Relaxed structures: I41md NbAs(101) on R-3 CaSnF6(01-12)

3 cells of NbAs(101) on 2 of CaSnF6(01-12), with [13-1] along [20-2-1]; the film is strained by −0.1% and −3.6% in the plane and +1.5% along its normal. The learned potential PET-MAD placed the film on the substrate, for up to three pairs of terminations. DFT then relaxed up to 6 Å on each side of the interface, with the rest of the substrate held and the rest of the film rigid, and the same atoms of each slab alone.

The interface (24 As, 10 Ca, 60 F, 24 Nb and 10 Sn atoms), relaxed in r2SCAN+rVV10:
128
Lattice="5.1763 5.8886 0 -5.1763 5.8886 0 0 0 46.08" pbc="T T F"
F -1.663 5.85 6.527
F 3.514 5.85 6.527
F 1.763 3.859 7.644
F 1.763 9.747 7.644
F -4.145 6.584 7.708
F 1.031 6.584 7.708
Sn -2.528 5.557 8.215
Sn 2.648 5.557 8.215
Ca 0.065 2.577 8.331
Ca 0.065 8.466 8.331
F -0.992 4.454 8.836
F -0.992 10.342 8.836
F -1.737 7.269 8.87
F 3.439 7.269 8.87
F -3.291 5.275 10.025
F 1.885 5.275 10.025
F 0.814 2.3 10.382
F 0.814 8.189 10.382
F -1.585 3.021 11.572
F -0.799 6.192 11.564
F 4.377 6.192 11.564
F -1.585 8.909 11.572
Sn 0 2.008 12.158
Ca -2.588 4.952 12.158
Ca 2.588 4.952 12.158
Sn 0 7.896 12.158
F -3.581 6.887 12.747
F 1.595 6.887 12.747
F 0.801 3.715 12.753
F 0.801 9.603 12.753
F -0.794 1.703 13.943
F -0.794 7.591 13.943
F -1.794 4.588 14.235
F 3.382 4.588 14.235
F 1.787 2.576 15.425
F -4.183 5.292 15.43
F 0.993 5.292 15.43
F 1.787 8.464 15.425
Ca 0 1.338 16.02
Sn -2.588 4.283 16.02
Sn 2.588 4.283 16.02
Ca 0 7.227 16.02
F -0.993 3.273 16.61
F -1.787 5.99 16.615
F 3.389 5.99 16.615
F -0.993 9.162 16.61
F -3.382 3.978 17.805
F 1.794 3.978 17.805
F 0.794 0.974 18.097
F 0.794 6.863 18.097
F -0.801 4.851 19.287
F -1.595 7.567 19.293
F 3.581 7.567 19.293
F -0.801 10.739 19.287
Sn 0 0.669 19.883
Ca -2.588 3.614 19.883
Ca 2.588 3.614 19.883
Sn 0 6.558 19.883
F -3.567 5.558 20.433
F 1.604 5.55 20.442
F 0.81 2.37 20.475
F 0.811 8.25 20.481
F -0.715 6.204 21.694
F 4.479 6.28 21.709
F -1.742 9.143 21.865
F -1.834 3.125 21.958
F 1.003 9.92 23.093
F 1.798 7.053 23.216
F -3.267 7.169 23.201
F 1.089 3.914 23.318
Sn 2.506 8.81 23.732
Sn -2.389 8.863 23.686
Ca 0.015 5.811 23.828
Ca -5.062 6.003 23.815
F -0.747 7.882 24.081
F -1.831 4.624 24.241
F 3.544 4.711 24.172
F -1.062 1.998 24.463
F 1.485 8.633 25.436
F 2.246 2.693 25.563
As -4.146 5.812 26.764
As 2.69 5.916 26.911
As -0.663 5.997 26.922
Nb -2.509 7.743 27.546
Nb 1.09 7.873 27.465
Nb -0.671 1.732 27.628
Nb 1.016 4.649 28.371
Nb -2.412 4.667 28.353
Nb -0.709 10.567 28.375
As 1.031 2.292 29.422
As -0.699 8.18 29.357
As 2.743 8.193 29.397
As -4.142 5.001 30.265
As -0.701 4.993 30.273
As 2.738 4.994 30.276
Nb -0.706 0.938 30.832
Nb -2.415 6.83 30.84
Nb 1.014 6.836 30.833
Nb -0.699 9.516 31.641
Nb -2.428 3.629 31.65
Nb 1.023 3.629 31.653
As 1.023 1.302 32.787
As -0.702 7.19 32.787
As 2.749 7.19 32.787
As -0.701 4.019 33.585
As 2.75 4.019 33.585
As 1.024 9.907 33.585
Nb -2.427 5.852 34.207
Nb 1.024 5.852 34.207
Nb 4.475 5.852 34.207
Nb 1.025 2.669 35.014
Nb -0.701 8.557 35.014
Nb 2.75 8.557 35.014
As -4.155 6.213 36.125
As -0.705 6.213 36.125
As 2.746 6.213 36.125
As -0.7 3.028 36.996
As -2.426 8.917 36.996
As 1.025 8.917 36.996
Nb -2.427 4.913 37.601
Nb 1.023 4.913 37.601
Nb -0.702 10.802 37.601
Nb 1.027 1.577 38.292
Nb -0.698 7.465 38.292
Nb 2.753 7.465 38.292
As -4.166 5.315 39.578
As -0.715 5.315 39.578
As 2.736 5.315 39.578

The strained slab of I41md NbAs(101) alone (24 As and 24 Nb atoms), relaxed in r2SCAN+rVV10:
48
Lattice="5.1763 5.8886 0 -5.1763 5.8886 0 0 0 25.92" pbc="T T F"
As -4.14 5.868 6.603
As -0.69 5.868 6.603
As 2.761 5.867 6.602
Nb -0.69 1.771 7.295
Nb -2.415 7.66 7.295
Nb 1.036 7.659 7.295
Nb -2.415 4.596 8.071
Nb 1.036 4.596 8.071
Nb -0.69 10.484 8.071
As 1.036 2.245 9.126
As -0.69 8.134 9.126
As 2.761 8.134 9.126
As -4.14 4.94 9.983
As -0.689 4.94 9.983
As 2.761 4.94 9.983
Nb -0.689 0.887 10.546
Nb -2.415 6.776 10.546
Nb 1.036 6.776 10.546
Nb -2.415 3.574 11.366
Nb 1.036 3.574 11.366
Nb -0.689 9.462 11.366
As 1.035 1.245 12.503
As -0.69 7.133 12.503
As 2.761 7.134 12.503
As -0.689 3.962 13.302
As 2.762 3.962 13.302
As 1.036 9.85 13.302
Nb -2.415 5.795 13.924
Nb 1.036 5.795 13.924
Nb 4.487 5.795 13.924
Nb 1.037 2.612 14.731
Nb -0.689 8.5 14.731
Nb 2.762 8.5 14.731
As -4.143 6.156 15.842
As -0.692 6.156 15.842
As 2.759 6.156 15.842
As -0.688 2.971 16.712
As -2.413 8.86 16.712
As 1.037 8.86 16.712
Nb -2.415 4.856 17.318
Nb 1.036 4.856 17.318
Nb -0.69 10.745 17.318
Nb 1.039 1.52 18.009
Nb -0.686 7.408 18.009
Nb 2.765 7.408 18.009
As -4.154 5.258 19.295
As -0.703 5.258 19.295
As 2.748 5.258 19.295

The interface (24 As, 10 Ca, 60 F, 24 Nb and 10 Sn atoms), relaxed in r2SCAN+rVV10:
128
Lattice="5.1763 5.8886 0 -5.1763 5.8886 0 0 0 46.08" pbc="T T F"
F -1.663 5.85 6.827
F 3.514 5.85 6.827
F 1.763 3.859 7.944
F 1.763 9.747 7.944
F -4.145 6.584 8.008
F 1.031 6.584 8.008
Sn -2.528 5.557 8.515
Sn 2.648 5.557 8.515
Ca 0.065 2.577 8.631
Ca 0.065 8.466 8.631
F -0.992 4.454 9.136
F -0.992 10.342 9.136
F -1.737 7.269 9.171
F 3.439 7.269 9.171
F -3.291 5.275 10.325
F 1.885 5.275 10.325
F 0.814 2.3 10.682
F 0.814 8.189 10.682
F -1.585 3.021 11.873
F -0.799 6.192 11.865
F 4.377 6.192 11.865
F -1.585 8.909 11.873
Sn 0 2.008 12.458
Ca -2.588 4.952 12.458
Ca 2.588 4.952 12.458
Sn 0 7.896 12.458
F -3.581 6.887 13.047
F 1.595 6.887 13.047
F 0.801 3.715 13.053
F 0.801 9.603 13.053
F -0.794 1.703 14.243
F -0.794 7.591 14.243
F -1.794 4.588 14.535
F 3.382 4.588 14.535
F 1.787 2.576 15.725
F -4.183 5.292 15.731
F 0.993 5.292 15.731
F 1.787 8.464 15.725
Ca 0 1.338 16.32
Sn -2.588 4.283 16.32
Sn 2.588 4.283 16.32
Ca 0 7.227 16.32
F -0.993 3.273 16.91
F -1.787 5.99 16.916
F 3.389 5.99 16.916
F -0.993 9.162 16.91
F -3.382 3.978 18.105
F 1.794 3.978 18.105
F 0.794 0.974 18.398
F 0.794 6.863 18.398
F -0.801 4.851 19.588
F -1.595 7.567 19.593
F 3.581 7.567 19.593
F -0.801 10.739 19.588
Sn 0 0.669 20.183
Ca -2.588 3.614 20.183
Ca 2.588 3.614 20.183
Sn 0 6.558 20.183
F 1.595 5.548 20.75
F -3.561 5.567 20.726
F 0.808 2.37 20.775
F 0.789 8.26 20.779
F -0.759 6.193 21.967
F 4.475 6.273 21.999
F -1.818 3.165 22.235
F -1.977 9.353 22.303
F 1.057 9.975 23.303
F 1.814 7.037 23.437
F -3.189 7.225 23.65
Sn 2.505 8.805 24.006
F 1.132 3.926 24.128
Ca 0 5.834 24.07
Ca -5.004 6.025 24.06
F -0.612 7.944 24.208
Sn -2.305 8.902 24.187
F -1.81 4.623 24.55
F -1.027 1.971 24.583
F 3.692 4.718 24.696
F 1.531 8.652 25.678
F -2.476 8.423 26.09
As -4.157 6.251 27.128
As -0.488 6.266 27.152
As 2.876 6.333 27.217
As -2.27 3.853 28.044
As 1.068 3.857 28.043
As -0.548 9.75 28.035
Nb -2.319 7.787 28.375
Nb 1.151 7.817 28.526
Nb -0.599 1.918 28.558
Nb 2.856 5.136 29.429
Nb -4.019 5.162 29.45
Nb -0.591 5.182 29.486
As 1.178 1.638 30.47
As -0.613 7.545 30.462
As 2.854 7.504 30.508
As -2.311 4.79 31.397
As 1.138 4.807 31.392
As -0.581 10.701 31.378
Nb -0.575 2.954 31.948
Nb 1.126 8.851 31.948
Nb -2.307 8.86 31.958
Nb -4.035 6.17 32.765
Nb -0.584 6.17 32.765
Nb 2.866 6.17 32.765
As 1.14 2.597 33.904
As -0.586 8.486 33.904
As 2.865 8.486 33.904
As -2.31 5.849 34.708
As 1.141 5.849 34.708
As 4.591 5.849 34.708
Nb -0.583 3.992 35.242
Nb 2.868 3.992 35.242
Nb 1.142 9.881 35.242
Nb -4.035 7.152 36.174
Nb -0.584 7.152 36.174
Nb 2.867 7.152 36.174
As -2.309 3.662 37.111
As 1.142 3.662 37.111
As -0.584 9.55 37.111
As -0.584 0.899 38.246
As -2.309 6.788 38.246
As 1.142 6.788 38.246
Nb -4.034 4.801 38.63
Nb -0.583 4.801 38.63
Nb 2.868 4.801 38.63
Nb 1.139 2.586 39.322
Nb -0.587 8.475 39.322
Nb 2.864 8.475 39.322

The strained slab of I41md NbAs(101) alone (24 As and 24 Nb atoms), relaxed in r2SCAN+rVV10:
48
Lattice="5.1763 5.8886 0 -5.1763 5.8886 0 0 0 25.6" pbc="T T F"
As -4.03 6.356 6.73
As -0.579 6.356 6.73
As 2.872 6.356 6.73
As -2.304 3.799 7.522
As 1.147 3.799 7.522
As -0.578 9.688 7.522
Nb -0.579 1.904 8.127
Nb -2.304 7.792 8.127
Nb 1.147 7.792 8.127
Nb -4.029 5.122 8.957
Nb -0.579 5.122 8.957
Nb 2.872 5.122 8.957
As 1.147 1.572 10.075
As -0.579 7.46 10.075
As 2.872 7.46 10.075
As -2.304 4.753 10.916
As 1.147 4.753 10.916
As -0.579 10.642 10.916
Nb -0.579 2.914 11.518
Nb -2.304 8.803 11.518
Nb 1.147 8.803 11.518
Nb -4.029 6.102 12.329
Nb -0.578 6.102 12.329
Nb 2.873 6.102 12.329
As 1.146 2.529 13.468
As -0.58 8.418 13.468
As 2.871 8.418 13.468
As -2.304 5.781 14.273
As 1.147 5.781 14.273
As 4.598 5.781 14.273
Nb -0.577 3.925 14.807
Nb 2.874 3.925 14.807
Nb 1.148 9.813 14.807
Nb -4.029 7.085 15.739
Nb -0.578 7.085 15.739
Nb 2.873 7.085 15.739
As -2.303 3.594 16.676
As 1.148 3.594 16.676
As -0.578 9.483 16.676
As -0.578 0.832 17.811
As -2.303 6.72 17.811
As 1.148 6.72 17.811
Nb -4.028 4.733 18.195
Nb -0.577 4.733 18.195
Nb 2.874 4.733 18.195
Nb 1.145 2.518 18.887
Nb -0.581 8.407 18.887
Nb 2.87 8.407 18.887
